Relaxed structures: Fm-3m BaO(100) on P-43m Cu3TaSe4(110)

6 cells of BaO(100) on 2 of Cu3TaSe4(110), with [011] along [1-10]; the film is strained by +1.9% and −4.0% in the plane and +0.8% along its normal. The learned potential PET-MAD placed the film on the substrate, for up to three pairs of terminations. DFT then relaxed up to 6 Å on each side of the interface, with the rest of the substrate held and the rest of the film rigid, and the same atoms of each slab alone.

The interface (42 Ba, 30 Cu, 42 O, 40 Se and 10 Ta atoms), relaxed in r2SCAN+rVV10:
164
Lattice="0 7.947 0 -11.2388 0 0 0 0 51.84" pbc="T T F"
Se -6.952 4.203 6.515
Se -1.333 4.203 6.515
Cu -8.183 6.09 7.011
Cu -2.563 6.09 7.011
Se -9.832 2.013 8.464
Se -4.212 2.013 8.464
Cu -11.23 3.996 8.532
Ta -8.425 3.965 8.48
Cu -5.61 3.996 8.532
Ta -2.805 3.965 8.48
Se -9.85 6.023 8.626
Se -4.231 6.023 8.626
Se -7.018 0.001 10.504
Se -1.399 0.001 10.504
Cu -8.491 1.962 10.484
Cu -2.872 1.962 10.484
Se -7.035 3.929 10.495
Se -1.415 3.929 10.495
Cu -8.383 5.931 10.553
Cu -2.764 5.931 10.553
Ta -8.429 0 12.499
Cu -5.619 0 12.499
Ta -2.81 0 12.499
Cu 0 0 12.499
Se -9.842 1.998 12.499
Se -4.222 1.998 12.499
Se -9.842 5.949 12.499
Se -4.222 5.949 12.499
Se -7.017 0 14.497
Se -1.397 0 14.497
Cu -8.429 1.987 14.486
Cu -2.81 1.987 14.486
Se -7.017 3.973 14.475
Se -1.397 3.973 14.475
Cu -8.429 5.96 14.486
Cu -2.81 5.96 14.486
Se -9.842 1.976 16.473
Se -4.222 1.976 16.473
Ta -8.429 3.973 16.473
Cu -5.619 3.973 16.473
Ta -2.81 3.973 16.473
Cu 0 3.973 16.473
Se -9.842 5.971 16.473
Se -4.222 5.971 16.473
Se -7.017 0 18.449
Se -1.397 0 18.449
Cu -8.429 1.987 18.459
Cu -2.81 1.987 18.459
Se -7.017 3.973 18.47
Se -1.397 3.973 18.47
Cu -8.429 5.96 18.459
Cu -2.81 5.96 18.459
Ta -8.429 0 20.446
Cu -5.619 0 20.446
Ta -2.81 0 20.446
Cu 0 0 20.446
Se -9.842 1.998 20.446
Se -4.222 1.998 20.446
Se -9.842 5.949 20.446
Se -4.222 5.949 20.446
Se -1.384 3.9 22.271
Se -7.013 0.031 22.439
Se -1.383 0.007 22.439
Cu -2.852 1.941 22.376
Cu -8.344 2.07 22.421
Se -7.019 4.124 22.362
Cu -2.712 5.942 22.456
Cu -8.486 6.033 22.451
Se -4.411 2.05 24.244
Cu -11.132 3.743 24.229
Ta -2.75 3.797 24.302
Cu -5.494 4.234 24.295
Ta -8.352 4.113 24.424
Se -10.05 5.928 24.396
Se -9.502 1.987 24.541
Se -3.758 5.985 24.774
Se -1.321 3.098 26.059
Se -6.848 4.638 26.217
Cu -9.738 5.403 26.643
Cu -2.45 5.15 26.687
Ba -4.287 7.473 28.429
O -9.883 5.384 28.47
O -2.382 5.514 28.532
Ba -0.522 7.596 28.543
Ba -4.392 3.372 28.605
Ba -7.9 7.295 28.682
Ba -8.077 3.15 28.751
O -6.155 1.382 28.897
O -9.937 1.442 28.99
O -2.416 1.458 28.954
Ba -0.519 3.42 28.989
O -5.948 5.609 29.051
O -4.271 3.393 31.34
O -0.525 7.302 31.275
O -8.086 3.385 31.412
Ba -2.48 5.464 31.395
O -8.062 7.351 31.399
Ba -6.121 1.365 31.493
Ba -2.445 1.412 31.499
Ba -9.886 5.404 31.5
Ba -6.13 5.365 31.503
Ba -9.906 1.35 31.554
O -0.538 3.49 31.564
O -4.242 7.401 31.588
O -9.907 1.421 34.283
O -6.16 1.421 34.283
O -2.414 1.421 34.283
Ba -8.033 3.408 34.283
Ba -4.287 3.408 34.283
Ba -0.541 3.408 34.283
O -9.907 5.395 34.283
O -6.16 5.395 34.283
O -2.414 5.395 34.283
Ba -8.033 7.382 34.283
Ba -4.287 7.382 34.283
Ba -0.541 7.382 34.283
Ba -9.907 1.421 37.064
Ba -6.16 1.421 37.064
Ba -2.414 1.421 37.064
O -8.033 3.408 37.064
O -4.287 3.408 37.064
O -0.541 3.408 37.064
Ba -9.907 5.395 37.064
Ba -6.16 5.395 37.064
Ba -2.414 5.395 37.064
O -8.033 7.382 37.064
O -4.287 7.382 37.064
O -0.541 7.382 37.064
O -9.907 1.421 39.845
O -6.16 1.421 39.845
O -2.414 1.421 39.845
Ba -8.033 3.408 39.845
Ba -4.287 3.408 39.845
Ba -0.541 3.408 39.845
O -9.907 5.395 39.845
O -6.16 5.395 39.845
O -2.414 5.395 39.845
Ba -8.033 7.382 39.845
Ba -4.287 7.382 39.845
Ba -0.541 7.382 39.845
Ba -9.903 1.423 42.641
Ba -6.156 1.423 42.641
Ba -2.41 1.423 42.641
Ba -9.903 5.397 42.641
Ba -6.156 5.397 42.641
Ba -2.41 5.397 42.641
O -8.039 3.41 42.705
O -4.292 3.41 42.705
O -0.546 3.41 42.705
O -8.039 7.383 42.705
O -4.292 7.383 42.705
O -0.546 7.383 42.705
O -9.911 1.413 45.242
O -6.164 1.413 45.242
O -2.418 1.413 45.242
O -9.911 5.387 45.242
O -6.164 5.387 45.242
O -2.418 5.387 45.242
Ba -8.033 3.406 45.392
Ba -4.287 3.406 45.392
Ba -0.54 3.406 45.392
Ba -8.033 7.379 45.392
Ba -4.287 7.379 45.392
Ba -0.54 7.379 45.392

The strained slab of Fm-3m BaO(100) alone (42 Ba and 42 O atoms), relaxed in r2SCAN+rVV10:
84
Lattice="0 7.947 0 -11.2388 0 0 0 0 30.24" pbc="T T F"
Ba -8.053 3.422 6.798
Ba -4.306 3.422 6.798
Ba -0.56 3.422 6.798
Ba -8.053 7.396 6.798
Ba -4.306 7.396 6.798
Ba -0.56 7.396 6.798
O -9.928 1.434 6.945
O -6.181 1.434 6.945
O -2.435 1.434 6.945
O -9.928 5.407 6.945
O -6.181 5.407 6.945
O -2.435 5.407 6.945
Ba -9.925 1.435 9.547
Ba -6.179 1.435 9.547
Ba -2.433 1.435 9.547
O -8.053 3.423 9.46
O -4.307 3.423 9.46
O -0.561 3.423 9.46
Ba -9.925 5.409 9.547
Ba -6.179 5.409 9.547
Ba -2.433 5.409 9.547
O -8.053 7.396 9.46
O -4.307 7.396 9.46
O -0.561 7.396 9.46
O -9.925 1.436 12.339
O -6.178 1.436 12.339
O -2.432 1.436 12.339
Ba -8.052 3.423 12.339
Ba -4.305 3.423 12.339
Ba -0.559 3.423 12.339
O -9.925 5.41 12.339
O -6.178 5.41 12.339
O -2.432 5.41 12.339
Ba -8.052 7.396 12.339
Ba -4.305 7.396 12.339
Ba -0.559 7.396 12.339
Ba -9.925 1.436 15.12
Ba -6.178 1.436 15.12
Ba -2.432 1.436 15.12
O -8.052 3.423 15.12
O -4.305 3.423 15.12
O -0.559 3.423 15.12
Ba -9.925 5.41 15.12
Ba -6.178 5.41 15.12
Ba -2.432 5.41 15.12
O -8.052 7.396 15.12
O -4.305 7.396 15.12
O -0.559 7.396 15.12
O -9.925 1.436 17.901
O -6.178 1.436 17.901
O -2.432 1.436 17.901
Ba -8.052 3.423 17.901
Ba -4.305 3.423 17.901
Ba -0.559 3.423 17.901
O -9.925 5.41 17.901
O -6.178 5.41 17.901
O -2.432 5.41 17.901
Ba -8.052 7.396 17.901
Ba -4.305 7.396 17.901
Ba -0.559 7.396 17.901
Ba -9.921 1.438 20.696
Ba -6.175 1.438 20.696
Ba -2.428 1.438 20.696
Ba -9.921 5.412 20.696
Ba -6.175 5.412 20.696
Ba -2.428 5.412 20.696
O -8.057 3.425 20.761
O -4.31 3.425 20.761
O -0.564 3.425 20.761
O -8.057 7.398 20.761
O -4.31 7.398 20.761
O -0.564 7.398 20.761
O -9.929 1.428 23.297
O -6.183 1.428 23.297
O -2.436 1.428 23.297
O -9.929 5.401 23.297
O -6.183 5.401 23.297
O -2.436 5.401 23.297
Ba -8.051 3.42 23.448
Ba -4.305 3.42 23.448
Ba -0.558 3.42 23.448
Ba -8.051 7.394 23.448
Ba -4.305 7.394 23.448
Ba -0.558 7.394 23.448
